Relaxed structures from a DFT study of an adlayer of SiCl on Ru(0001)

They can include metastable forms and reference structures, such as a clean host or a free molecule. Learned potentials proposed many of the starting structures, and made any amorphous part.

A slab (Cl8Ru64Si8), relaxed in rev-vdW-DF2 with the first 32 atoms held:
80
Lattice="10.8425 0 0 -5.4212 9.3898 0 0 0 25" pbc="T T F"
Ru 0 1.565 6
Ru 2.711 1.565 6
Ru 5.421 1.565 6
Ru 8.132 1.565 6
Ru -1.355 3.912 6
Ru 1.355 3.912 6
Ru 4.066 3.912 6
Ru 6.777 3.912 6
Ru -2.711 6.26 6
Ru 0 6.26 6
Ru 2.711 6.26 6
Ru 5.421 6.26 6
Ru -4.066 8.607 6
Ru -1.355 8.607 6
Ru 1.355 8.607 6
Ru 4.066 8.607 6
Ru 1.355 0.783 8.138
Ru 4.066 0.783 8.138
Ru 6.777 0.783 8.138
Ru 9.487 0.783 8.138
Ru 0 3.13 8.138
Ru 2.711 3.13 8.138
Ru 5.421 3.13 8.138
Ru 8.132 3.13 8.138
Ru -1.355 5.477 8.138
Ru 1.355 5.477 8.138
Ru 4.066 5.477 8.138
Ru 6.777 5.477 8.138
Ru -2.711 7.825 8.138
Ru 0 7.825 8.138
Ru 2.711 7.825 8.138
Ru 5.421 7.825 8.138
Ru 5.406 1.549 10.243
Ru 8.153 1.56 10.187
Ru -1.354 3.907 10.23
Ru 1.359 3.921 10.24
Ru 6.787 3.923 10.192
Ru 0.017 6.25 10.239
Ru -4.069 8.601 10.227
Ru 0.006 1.564 10.255
Ru 2.715 1.552 10.282
Ru 4.077 3.927 10.264
Ru 5.409 6.246 10.283
Ru -2.705 6.259 10.254
Ru 2.723 6.263 10.3
Ru -1.357 8.607 10.284
Ru 1.378 8.602 10.262
Ru 4.05 8.599 10.28
Ru 9.473 0.845 12.339
Ru 6.79 0.869 12.3
Ru 5.498 3.091 12.3
Ru 8.08 3.097 12.306
Ru 6.825 5.43 12.341
Ru 1.342 5.464 12.336
Ru 1.373 0.752 12.359
Ru 4.083 0.787 12.355
Ru 0.012 3.126 12.438
Ru 2.692 3.093 12.418
Ru -1.35 5.489 12.429
Ru -0.032 7.822 12.42
Ru -2.724 7.855 12.354
Ru 5.459 7.85 12.406
Ru 4.094 5.438 12.693
Ru 2.692 7.87 12.694
Si -1.494 3.84 14.117
Si 1.343 2.249 14.174
Si 4.202 3.526 14.159
Si 5.763 6.334 14.179
Si -1.442 7.075 14.169
Si 1.087 8.928 14.159
Si 4.299 8.873 14.182
Si 2.468 6.122 14.252
Cl 6.371 0.018 16.144
Cl 4.563 3.168 16.141
Cl -1.822 3.65 16.131
Cl 1.36 2.153 16.217
Cl 6.018 6.244 16.211
Cl -1.525 7.142 16.212
Cl 4.346 9.14 16.214
Cl 2.188 5.96 16.282

A slab (Cl8Ru64Si8), relaxed in rev-vdW-DF2 with the first 32 atoms held:
80
Lattice="10.8425 0 0 -5.4212 9.3898 0 0 0 25" pbc="T T F"
Ru 0 1.565 6
Ru 2.711 1.565 6
Ru 5.421 1.565 6
Ru 8.132 1.565 6
Ru -1.355 3.912 6
Ru 1.355 3.912 6
Ru 4.066 3.912 6
Ru 6.777 3.912 6
Ru -2.711 6.26 6
Ru 0 6.26 6
Ru 2.711 6.26 6
Ru 5.421 6.26 6
Ru -4.066 8.607 6
Ru -1.355 8.607 6
Ru 1.355 8.607 6
Ru 4.066 8.607 6
Ru 1.355 0.783 8.138
Ru 4.066 0.783 8.138
Ru 6.777 0.783 8.138
Ru 9.487 0.783 8.138
Ru 0 3.13 8.138
Ru 2.711 3.13 8.138
Ru 5.421 3.13 8.138
Ru 8.132 3.13 8.138
Ru -1.355 5.477 8.138
Ru 1.355 5.477 8.138
Ru 4.066 5.477 8.138
Ru 6.777 5.477 8.138
Ru -2.711 7.825 8.138
Ru 0 7.825 8.138
Ru 2.711 7.825 8.138
Ru 5.421 7.825 8.138
Ru 2.723 1.576 10.225
Ru 5.437 1.562 10.215
Ru 8.133 1.581 10.194
Ru 4.066 3.912 10.232
Ru 2.708 6.255 10.242
Ru -1.343 8.603 10.229
Ru 1.357 8.595 10.224
Ru 0 1.576 10.255
Ru -1.339 3.918 10.314
Ru 1.344 3.891 10.279
Ru 6.795 3.915 10.251
Ru -0.023 6.247 10.288
Ru -2.685 6.254 10.281
Ru 5.426 6.261 10.277
Ru -4.07 8.59 10.276
Ru 4.088 8.593 10.263
Ru 6.85 0.741 12.298
Ru 9.407 0.731 12.299
Ru 2.752 3.116 12.34
Ru 8.103 3.078 12.347
Ru 4.05 5.505 12.339
Ru 2.72 7.837 12.309
Ru 0.037 7.886 12.327
Ru 1.391 0.757 12.38
Ru 4.103 0.794 12.391
Ru 5.426 3.149 12.398
Ru 1.401 5.488 12.417
Ru 6.735 5.482 12.43
Ru 5.371 7.828 12.351
Ru -2.702 7.873 12.405
Ru 0 3.054 12.684
Ru -1.351 5.507 12.697
Si -0.098 1.062 14.141
Si 5.62 1.536 14.092
Si 2.796 0.105 14.168
Si 1.633 3.93 14.187
Si 5.284 4.707 14.156
Si -2.933 6.431 14.215
Si 0.283 6.546 14.179
Si -1.595 3.743 14.254
Cl 10.421 0.521 16.095
Cl 6.099 1.372 16.078
Cl 2.915 0.395 16.19
Cl 1.742 3.771 16.234
Cl 5.038 4.715 16.186
Cl -3.134 6.623 16.245
Cl 0.425 6.952 16.187
Cl -1.828 3.593 16.285

A slab (Cl9Ru64Si9), relaxed in rev-vdW-DF2 with the first 32 atoms held:
82
Lattice="10.8425 0 0 -5.4212 9.3898 0 0 0 25" pbc="T T F"
Ru 0 1.565 6
Ru 2.711 1.565 6
Ru 5.421 1.565 6
Ru 8.132 1.565 6
Ru -1.355 3.912 6
Ru 1.355 3.912 6
Ru 4.066 3.912 6
Ru 6.777 3.912 6
Ru -2.711 6.26 6
Ru 0 6.26 6
Ru 2.711 6.26 6
Ru 5.421 6.26 6
Ru -4.066 8.607 6
Ru -1.355 8.607 6
Ru 1.355 8.607 6
Ru 4.066 8.607 6
Ru 1.355 0.783 8.138
Ru 4.066 0.783 8.138
Ru 6.777 0.783 8.138
Ru 9.487 0.783 8.138
Ru 0 3.13 8.138
Ru 2.711 3.13 8.138
Ru 5.421 3.13 8.138
Ru 8.132 3.13 8.138
Ru -1.355 5.477 8.138
Ru 1.355 5.477 8.138
Ru 4.066 5.477 8.138
Ru 6.777 5.477 8.138
Ru -2.711 7.825 8.138
Ru 0 7.825 8.138
Ru 2.711 7.825 8.138
Ru 5.421 7.825 8.138
Ru 8.15 1.548 10.18
Ru 5.412 1.559 10.199
Ru -1.349 3.908 10.224
Ru 6.775 3.922 10.166
Ru -2.701 6.258 10.237
Ru 0.006 1.558 10.274
Ru 2.707 1.556 10.278
Ru 1.359 3.925 10.273
Ru 4.077 3.931 10.255
Ru 5.414 6.24 10.266
Ru 0.017 6.253 10.275
Ru 2.72 6.251 10.306
Ru -4.051 8.615 10.282
Ru -1.359 8.609 10.292
Ru 1.364 8.601 10.262
Ru 4.068 8.603 10.267
Ru 8.066 3.091 12.248
Ru 6.783 0.84 12.275
Ru 9.445 0.799 12.338
Ru 5.498 3.095 12.275
Ru 6.833 5.42 12.303
Ru 4.108 0.816 12.369
Ru -0.022 3.124 12.407
Ru 2.71 3.123 12.398
Ru -1.4 5.455 12.407
Ru -2.71 7.786 12.373
Ru 5.431 7.837 12.394
Ru 1.346 5.46 12.481
Ru -0.026 7.869 12.47
Ru 2.728 7.864 12.484
Ru 1.352 0.783 12.712
Ru 4.139 5.443 12.698
Si -1.616 3.748 14.1
Si 1.335 2.627 14.232
Si 4.243 3.511 14.151
Si -0.187 6.3 14.201
Si 5.855 6.356 14.16
Si 1.338 8.912 14.153
Si -2.428 9.238 14.189
Si 5.109 9.309 14.199
Si 2.68 6.297 14.275
Cl 6.704 0.012 16.142
Cl 4.661 3.182 16.128
Cl 8.714 3.395 16.053
Cl 6.365 6.273 16.142
Cl -0.471 6.316 16.24
Cl -2.318 9.23 16.236
Cl 4.83 9.353 16.226
Cl 1.288 2.926 16.259
Cl 2.855 6.272 16.328

A slab (Cl9Ru64Si9), relaxed in rev-vdW-DF2 with the first 32 atoms held:
82
Lattice="10.8425 0 0 -5.4212 9.3898 0 0 0 25" pbc="T T F"
Ru 0 1.565 6
Ru 2.711 1.565 6
Ru 5.421 1.565 6
Ru 8.132 1.565 6
Ru -1.355 3.912 6
Ru 1.355 3.912 6
Ru 4.066 3.912 6
Ru 6.777 3.912 6
Ru -2.711 6.26 6
Ru 0 6.26 6
Ru 2.711 6.26 6
Ru 5.421 6.26 6
Ru -4.066 8.607 6
Ru -1.355 8.607 6
Ru 1.355 8.607 6
Ru 4.066 8.607 6
Ru 1.355 0.783 8.138
Ru 4.066 0.783 8.138
Ru 6.777 0.783 8.138
Ru 9.487 0.783 8.138
Ru 0 3.13 8.138
Ru 2.711 3.13 8.138
Ru 5.421 3.13 8.138
Ru 8.132 3.13 8.138
Ru -1.355 5.477 8.138
Ru 1.355 5.477 8.138
Ru 4.066 5.477 8.138
Ru 6.777 5.477 8.138
Ru -2.711 7.825 8.138
Ru 0 7.825 8.138
Ru 2.711 7.825 8.138
Ru 5.421 7.825 8.138
Ru -0.003 1.556 10.242
Ru 5.407 1.551 10.244
Ru 8.156 1.552 10.18
Ru -1.356 3.905 10.202
Ru 1.355 3.927 10.232
Ru 6.78 3.931 10.182
Ru 0.018 6.245 10.229
Ru -2.717 6.257 10.242
Ru 2.723 1.554 10.278
Ru 4.074 3.93 10.255
Ru 2.724 6.263 10.308
Ru 5.408 6.276 10.316
Ru -4.075 8.596 10.279
Ru -1.353 8.614 10.28
Ru 1.379 8.598 10.254
Ru 4.075 8.587 10.312
Ru 9.462 0.84 12.338
Ru 6.79 0.855 12.289
Ru 5.49 3.099 12.291
Ru 8.063 3.087 12.251
Ru 6.814 5.42 12.338
Ru 1.367 0.833 12.406
Ru 4.114 0.808 12.355
Ru -0.026 3.134 12.383
Ru 2.686 3.11 12.388
Ru -1.361 5.452 12.377
Ru 1.331 5.46 12.354
Ru -2.661 7.811 12.403
Ru -0.023 7.808 12.387
Ru 4.076 5.417 12.689
Ru 2.665 7.864 12.687
Ru 5.467 7.854 12.694
Si 4.177 3.434 14.148
Si -1.571 3.795 14.074
Si 0.992 8.95 14.147
Si 1.277 2.461 14.17
Si 5.702 6.094 14.248
Si -1.295 6.915 14.166
Si -3.72 8.804 14.205
Si 2.469 6.123 14.261
Si 4.058 8.933 14.252
Cl 8.688 3.455 16.012
Cl 4.437 3.021 16.138
Cl 0.762 9.372 16.139
Cl 1.112 2.733 16.192
Cl -1.144 6.639 16.189
Cl -3.332 9.032 16.208
Cl 5.967 6.013 16.281
Cl 2.355 6.056 16.312
Cl 4.12 9.203 16.284

A slab (Cl9Ru64Si9), relaxed in rev-vdW-DF2 with the first 32 atoms held:
82
Lattice="10.8425 0 0 -5.4212 9.3898 0 0 0 25" pbc="T T F"
Ru 0 1.565 6
Ru 2.711 1.565 6
Ru 5.421 1.565 6
Ru 8.132 1.565 6
Ru -1.355 3.912 6
Ru 1.355 3.912 6
Ru 4.066 3.912 6
Ru 6.777 3.912 6
Ru -2.711 6.26 6
Ru 0 6.26 6
Ru 2.711 6.26 6
Ru 5.421 6.26 6
Ru -4.066 8.607 6
Ru -1.355 8.607 6
Ru 1.355 8.607 6
Ru 4.066 8.607 6
Ru 1.355 0.783 8.138
Ru 4.066 0.783 8.138
Ru 6.777 0.783 8.138
Ru 9.487 0.783 8.138
Ru 0 3.13 8.138
Ru 2.711 3.13 8.138
Ru 5.421 3.13 8.138
Ru 8.132 3.13 8.138
Ru -1.355 5.477 8.138
Ru 1.355 5.477 8.138
Ru 4.066 5.477 8.138
Ru 6.777 5.477 8.138
Ru -2.711 7.825 8.138
Ru 0 7.825 8.138
Ru 2.711 7.825 8.138
Ru 5.421 7.825 8.138
Ru 2.716 1.562 10.144
Ru -0.003 1.572 10.218
Ru 5.431 1.572 10.218
Ru 1.348 3.911 10.218
Ru 4.082 3.907 10.218
Ru -4.053 8.596 10.218
Ru -1.356 8.596 10.218
Ru 8.136 1.586 10.269
Ru -1.367 3.919 10.313
Ru 6.792 3.917 10.309
Ru -2.707 6.244 10.309
Ru -0.017 6.246 10.269
Ru 5.446 6.246 10.27
Ru 2.718 6.272 10.278
Ru 1.375 8.596 10.278
Ru 4.059 8.595 10.278
Ru 1.406 0.812 12.249
Ru 2.711 3.071 12.249
Ru 4.014 0.812 12.253
Ru 6.729 0.755 12.398
Ru 9.533 0.757 12.392
Ru 0.063 3.094 12.358
Ru 5.363 3.092 12.358
Ru 4.021 5.44 12.396
Ru 1.401 5.45 12.392
Ru 2.714 7.823 12.353
Ru -2.707 7.894 12.358
Ru 0 7.88 12.398
Ru 5.431 7.882 12.396
Ru 8.13 3.075 12.692
Ru -1.309 5.506 12.692
Ru 6.73 5.504 12.681
Si 5.169 0.146 14.118
Si 0.255 0.151 14.116
Si 2.707 4.399 14.115
Si 8.134 1.143 14.193
Si 0.366 6.468 14.193
Si 5.051 6.473 14.188
Si -1.09 3.759 14.251
Si 6.511 3.765 14.252
Si -2.716 6.563 14.252
Cl 0.695 0.403 16.097
Cl 4.725 0.402 16.098
Cl 2.709 3.891 16.097
Cl 8.131 0.684 16.196
Cl 0.762 6.701 16.196
Cl 4.655 6.702 16.192
Cl -0.911 3.655 16.294
Cl 6.331 3.66 16.294
Cl -2.716 6.771 16.294

A slab (Cl9Ru64Si9), relaxed in rev-vdW-DF2 with the first 32 atoms held:
82
Lattice="10.8425 0 0 -5.4212 9.3898 0 0 0 25" pbc="T T F"
Ru 0 1.565 6
Ru 2.711 1.565 6
Ru 5.421 1.565 6
Ru 8.132 1.565 6
Ru -1.355 3.912 6
Ru 1.355 3.912 6
Ru 4.066 3.912 6
Ru 6.777 3.912 6
Ru -2.711 6.26 6
Ru 0 6.26 6
Ru 2.711 6.26 6
Ru 5.421 6.26 6
Ru -4.066 8.607 6
Ru -1.355 8.607 6
Ru 1.355 8.607 6
Ru 4.066 8.607 6
Ru 1.355 0.783 8.138
Ru 4.066 0.783 8.138
Ru 6.777 0.783 8.138
Ru 9.487 0.783 8.138
Ru 0 3.13 8.138
Ru 2.711 3.13 8.138
Ru 5.421 3.13 8.138
Ru 8.132 3.13 8.138
Ru -1.355 5.477 8.138
Ru 1.355 5.477 8.138
Ru 4.066 5.477 8.138
Ru 6.777 5.477 8.138
Ru -2.711 7.825 8.138
Ru 0 7.825 8.138
Ru 2.711 7.825 8.138
Ru 5.421 7.825 8.138
Ru 5.417 1.559 10.236
Ru 8.138 1.572 10.161
Ru 6.765 3.909 10.233
Ru -4.056 8.612 10.25
Ru 1.35 8.59 10.183
Ru 4.077 8.6 10.176
Ru 0.002 1.594 10.252
Ru 2.715 1.592 10.287
Ru -1.345 3.892 10.261
Ru 1.36 3.889 10.314
Ru 4.047 3.917 10.314
Ru 0.02 6.248 10.269
Ru 2.738 6.242 10.267
Ru -2.709 6.265 10.289
Ru 5.418 6.257 10.285
Ru -1.349 8.6 10.283
Ru 6.837 0.744 12.245
Ru 9.417 0.748 12.257
Ru 8.074 3.071 12.289
Ru 2.713 7.889 12.271
Ru 5.404 7.909 12.321
Ru 1.334 0.749 12.401
Ru 4.117 0.737 12.424
Ru 5.472 3.117 12.418
Ru 6.816 5.436 12.364
Ru -1.358 5.511 12.404
Ru 1.357 5.504 12.437
Ru -2.732 7.826 12.414
Ru 0.048 7.831 12.358
Ru -0.105 3.098 12.682
Ru 2.719 3.108 12.7
Ru 4.124 5.572 12.699
Si 5.727 1.404 14.118
Si 5.897 6.606 14.146
Si -0.222 1.143 14.151
Si 2.728 1.19 14.213
Si -1.851 4.047 14.152
Si 2.524 6.639 14.178
Si -1.279 7.119 14.151
Si 4.311 3.913 14.295
Si 1.245 4.046 14.292
Cl 10.197 0.863 16.133
Cl 6.208 1.049 16.079
Cl 8.472 3.971 16.132
Cl 2.721 0.931 16.249
Cl 6.154 6.912 16.158
Cl 2.547 7.135 16.166
Cl -1.076 7.189 16.188
Cl 4.486 3.957 16.341
Cl 1.083 4.077 16.341

A slab (Cl10Ru64Si10), relaxed in rev-vdW-DF2 with the first 32 atoms held:
84
Lattice="10.8425 0 0 -5.4212 9.3898 0 0 0 25" pbc="T T F"
Ru 0 1.565 6
Ru 2.711 1.565 6
Ru 5.421 1.565 6
Ru 8.132 1.565 6
Ru -1.355 3.912 6
Ru 1.355 3.912 6
Ru 4.066 3.912 6
Ru 6.777 3.912 6
Ru -2.711 6.26 6
Ru 0 6.26 6
Ru 2.711 6.26 6
Ru 5.421 6.26 6
Ru -4.066 8.607 6
Ru -1.355 8.607 6
Ru 1.355 8.607 6
Ru 4.066 8.607 6
Ru 1.355 0.783 8.138
Ru 4.066 0.783 8.138
Ru 6.777 0.783 8.138
Ru 9.487 0.783 8.138
Ru 0 3.13 8.138
Ru 2.711 3.13 8.138
Ru 5.421 3.13 8.138
Ru 8.132 3.13 8.138
Ru -1.355 5.477 8.138
Ru 1.355 5.477 8.138
Ru 4.066 5.477 8.138
Ru 6.777 5.477 8.138
Ru -2.711 7.825 8.138
Ru 0 7.825 8.138
Ru 2.711 7.825 8.138
Ru 5.421 7.825 8.138
Ru 0.001 1.578 10.226
Ru 2.716 1.562 10.195
Ru 5.427 1.577 10.226
Ru 1.345 3.906 10.226
Ru 4.084 3.904 10.223
Ru -4.049 8.596 10.223
Ru -1.362 8.596 10.226
Ru 8.137 1.587 10.25
Ru -1.369 3.92 10.303
Ru 6.792 3.918 10.3
Ru -2.707 6.244 10.3
Ru -0.016 6.245 10.25
Ru 5.447 6.245 10.251
Ru 2.716 6.274 10.263
Ru 1.376 8.595 10.261
Ru 4.057 8.595 10.263
Ru 1.354 0.779 12.342
Ru 4.067 0.782 12.345
Ru 0.035 3.11 12.334
Ru 2.713 3.132 12.342
Ru 5.389 3.109 12.334
Ru 2.712 7.824 12.339
Ru -2.709 7.863 12.333
Ru 6.751 0.755 12.369
Ru 9.512 0.756 12.366
Ru 1.391 5.469 12.366
Ru 4.033 5.463 12.368
Ru 0.01 7.861 12.369
Ru 5.418 7.861 12.368
Ru 8.13 3.09 12.68
Ru -1.322 5.499 12.68
Ru 6.742 5.497 12.672
Si 0.072 0.045 14.133
Si 5.348 0.042 14.135
Si 2.709 1.566 14.087
Si 2.708 4.61 14.133
Si 8.134 1.211 14.177
Si -1.079 3.753 14.244
Si 6.5 3.756 14.245
Si 0.307 6.435 14.177
Si 5.113 6.438 14.174
Si -2.714 6.577 14.245
Cl 2.711 1.566 16.12
Cl 0.176 0.104 16.16
Cl 5.244 0.1 16.162
Cl 8.131 0.918 16.198
Cl 2.71 4.492 16.16
Cl 0.558 6.582 16.198
Cl 4.858 6.586 16.195
Cl -0.877 3.635 16.284
Cl 6.297 3.64 16.285
Cl -2.714 6.811 16.285

A slab (Cl10Ru64Si10), relaxed in rev-vdW-DF2 with the first 32 atoms held:
84
Lattice="10.8425 0 0 -5.4212 9.3898 0 0 0 25" pbc="T T F"
Ru 0 1.565 6
Ru 2.711 1.565 6
Ru 5.421 1.565 6
Ru 8.132 1.565 6
Ru -1.355 3.912 6
Ru 1.355 3.912 6
Ru 4.066 3.912 6
Ru 6.777 3.912 6
Ru -2.711 6.26 6
Ru 0 6.26 6
Ru 2.711 6.26 6
Ru 5.421 6.26 6
Ru -4.066 8.607 6
Ru -1.355 8.607 6
Ru 1.355 8.607 6
Ru 4.066 8.607 6
Ru 1.355 0.783 8.138
Ru 4.066 0.783 8.138
Ru 6.777 0.783 8.138
Ru 9.487 0.783 8.138
Ru 0 3.13 8.138
Ru 2.711 3.13 8.138
Ru 5.421 3.13 8.138
Ru 8.132 3.13 8.138
Ru -1.355 5.477 8.138
Ru 1.355 5.477 8.138
Ru 4.066 5.477 8.138
Ru 6.777 5.477 8.138
Ru -2.711 7.825 8.138
Ru 0 7.825 8.138
Ru 2.711 7.825 8.138
Ru 5.421 7.825 8.138
Ru -1.352 3.914 10.212
Ru -2.714 6.253 10.22
Ru 0.015 6.251 10.22
Ru -4.056 8.602 10.212
Ru -1.351 8.614 10.22
Ru 1.356 8.604 10.212
Ru -0.009 1.554 10.251
Ru 2.729 1.577 10.263
Ru 5.406 1.575 10.264
Ru 8.151 1.554 10.252
Ru 1.38 3.919 10.264
Ru 4.07 3.91 10.306
Ru 6.76 3.92 10.264
Ru 2.717 6.235 10.264
Ru 5.42 6.238 10.263
Ru 4.071 8.62 10.251
Ru 4.066 0.766 12.332
Ru 9.491 0.78 12.346
Ru -1.355 5.502 12.35
Ru 1.344 5.484 12.333
Ru 6.791 5.485 12.332
Ru -0.021 7.812 12.35
Ru 1.344 0.777 12.371
Ru 6.786 0.777 12.366
Ru -0.009 3.12 12.365
Ru 8.142 3.125 12.366
Ru -2.688 7.812 12.351
Ru 2.715 7.838 12.365
Ru 5.421 7.838 12.371
Ru 2.657 3.103 12.726
Ru 5.471 3.101 12.706
Ru 4.062 5.537 12.726
Si -1.353 3.988 14.105
Si -1.352 7.041 14.12
Si -3.997 8.568 14.11
Si 1.292 8.568 14.105
Si 1.018 2.153 14.21
Si 7.113 2.153 14.203
Si 4.066 7.431 14.21
Si 4.069 2.029 14.269
Si 2.431 4.856 14.277
Si 5.698 4.851 14.269
Cl -1.356 4.12 16.137
Cl -1.353 7.043 16.149
Cl -3.885 8.503 16.142
Cl 1.178 8.505 16.137
Cl 0.776 2.013 16.23
Cl 7.356 2.014 16.224
Cl 4.067 7.708 16.23
Cl 4.069 1.774 16.306
Cl 2.21 4.982 16.314
Cl 5.921 4.979 16.305

A slab (Cl10Ru64Si10), relaxed in rev-vdW-DF2 with the first 32 atoms held:
84
Lattice="10.8425 0 0 -5.4212 9.3898 0 0 0 25" pbc="T T F"
Ru 0 1.565 6
Ru 2.711 1.565 6
Ru 5.421 1.565 6
Ru 8.132 1.565 6
Ru -1.355 3.912 6
Ru 1.355 3.912 6
Ru 4.066 3.912 6
Ru 6.777 3.912 6
Ru -2.711 6.26 6
Ru 0 6.26 6
Ru 2.711 6.26 6
Ru 5.421 6.26 6
Ru -4.066 8.607 6
Ru -1.355 8.607 6
Ru 1.355 8.607 6
Ru 4.066 8.607 6
Ru 1.355 0.783 8.138
Ru 4.066 0.783 8.138
Ru 6.777 0.783 8.138
Ru 9.487 0.783 8.138
Ru 0 3.13 8.138
Ru 2.711 3.13 8.138
Ru 5.421 3.13 8.138
Ru 8.132 3.13 8.138
Ru -1.355 5.477 8.138
Ru 1.355 5.477 8.138
Ru 4.066 5.477 8.138
Ru 6.777 5.477 8.138
Ru -2.711 7.825 8.138
Ru 0 7.825 8.138
Ru 2.711 7.825 8.138
Ru 5.421 7.825 8.138
Ru 0.001 1.57 10.233
Ru 2.715 1.565 10.199
Ru 5.427 1.569 10.233
Ru 1.346 3.909 10.218
Ru 4.084 3.908 10.215
Ru 2.713 6.268 10.241
Ru -4.051 8.597 10.236
Ru -1.359 8.596 10.236
Ru 8.137 1.568 10.264
Ru -1.35 3.928 10.275
Ru 6.774 3.926 10.271
Ru -2.708 6.248 10.295
Ru -0.012 6.248 10.251
Ru 5.442 6.249 10.251
Ru 1.371 8.601 10.278
Ru 4.062 8.6 10.279
Ru 1.355 0.785 12.348
Ru 4.066 0.788 12.349
Ru 0.035 3.108 12.321
Ru 2.712 3.148 12.347
Ru 5.387 3.108 12.32
Ru -2.708 7.843 12.35
Ru 6.763 0.786 12.44
Ru 9.502 0.784 12.435
Ru 8.129 3.107 12.411
Ru 1.382 5.467 12.361
Ru 4.04 5.461 12.358
Ru 2.715 7.818 12.383
Ru -0.008 7.852 12.388
Ru 5.437 7.854 12.389
Ru -1.327 5.463 12.676
Ru 6.745 5.46 12.671
Si 2.71 1.602 14.089
Si 2.709 4.65 14.131
Si 0.146 0.03 14.166
Si 5.275 0.025 14.167
Si -1.237 3.572 14.176
Si 6.655 3.573 14.178
Si 0.267 6.386 14.185
Si 5.149 6.388 14.182
Si 2.712 9.355 14.185
Si -2.715 6.518 14.255
Cl 2.712 1.696 16.117
Cl 0.315 0.038 16.194
Cl 5.108 0.036 16.194
Cl -1.011 3.325 16.203
Cl 6.426 3.328 16.205
Cl 2.708 4.588 16.158
Cl 0.414 6.456 16.218
Cl 4.999 6.46 16.215
Cl 2.712 9.285 16.235
Cl -2.716 6.708 16.297

A slab (Cl10Ru64Si10), relaxed in rev-vdW-DF2 with the first 32 atoms held:
84
Lattice="10.8425 0 0 -5.4212 9.3898 0 0 0 25" pbc="T T F"
Ru 0 1.565 6
Ru 2.711 1.565 6
Ru 5.421 1.565 6
Ru 8.132 1.565 6
Ru -1.355 3.912 6
Ru 1.355 3.912 6
Ru 4.066 3.912 6
Ru 6.777 3.912 6
Ru -2.711 6.26 6
Ru 0 6.26 6
Ru 2.711 6.26 6
Ru 5.421 6.26 6
Ru -4.066 8.607 6
Ru -1.355 8.607 6
Ru 1.355 8.607 6
Ru 4.066 8.607 6
Ru 1.355 0.783 8.138
Ru 4.066 0.783 8.138
Ru 6.777 0.783 8.138
Ru 9.487 0.783 8.138
Ru 0 3.13 8.138
Ru 2.711 3.13 8.138
Ru 5.421 3.13 8.138
Ru 8.132 3.13 8.138
Ru -1.355 5.477 8.138
Ru 1.355 5.477 8.138
Ru 4.066 5.477 8.138
Ru 6.777 5.477 8.138
Ru -2.711 7.825 8.138
Ru 0 7.825 8.138
Ru 2.711 7.825 8.138
Ru 5.421 7.825 8.138
Ru 0.002 1.566 10.212
Ru 2.713 1.562 10.207
Ru 5.427 1.576 10.242
Ru 8.136 1.575 10.24
Ru 1.351 3.914 10.248
Ru 4.072 3.911 10.238
Ru -4.051 8.595 10.213
Ru -1.351 8.596 10.245
Ru 4.059 8.603 10.238
Ru -1.363 3.906 10.261
Ru 6.775 3.92 10.288
Ru 5.442 6.248 10.251
Ru -2.727 6.267 10.262
Ru 0.016 6.255 10.27
Ru 2.699 6.262 10.273
Ru 1.371 8.59 10.277
Ru 1.343 0.772 12.346
Ru -0.005 3.103 12.312
Ru -2.71 7.867 12.327
Ru 4.067 0.775 12.363
Ru 6.76 0.778 12.392
Ru 9.506 0.775 12.361
Ru 2.713 3.124 12.356
Ru 5.395 3.117 12.362
Ru -1.348 5.476 12.38
Ru 4.052 5.463 12.384
Ru 0.003 7.839 12.442
Ru 2.721 7.822 12.366
Ru 5.424 7.859 12.358
Ru 8.158 3.13 12.48
Ru 1.343 5.443 12.693
Ru 6.788 5.509 12.664
Si 0.028 0.036 14.128
Si 2.678 1.534 14.097
Si 5.355 0.132 14.18
Si 8.189 1.425 14.157
Si 6.654 3.767 14.217
Si -0.275 4.422 14.181
Si 2.923 4.505 14.208
Si 5.21 6.435 14.179
Si -2.463 6.505 14.166
Si 1.472 7.19 14.239
Cl 2.616 1.478 16.127
Cl 0.081 0.084 16.154
Cl 5.296 0.286 16.211
Cl 8.235 1.263 16.192
Cl -0.418 4.072 16.197
Cl 3 4.391 16.238
Cl 5.134 6.558 16.212
Cl -2.312 6.865 16.184
Cl 6.466 3.758 16.262
Cl 1.678 7.202 16.282
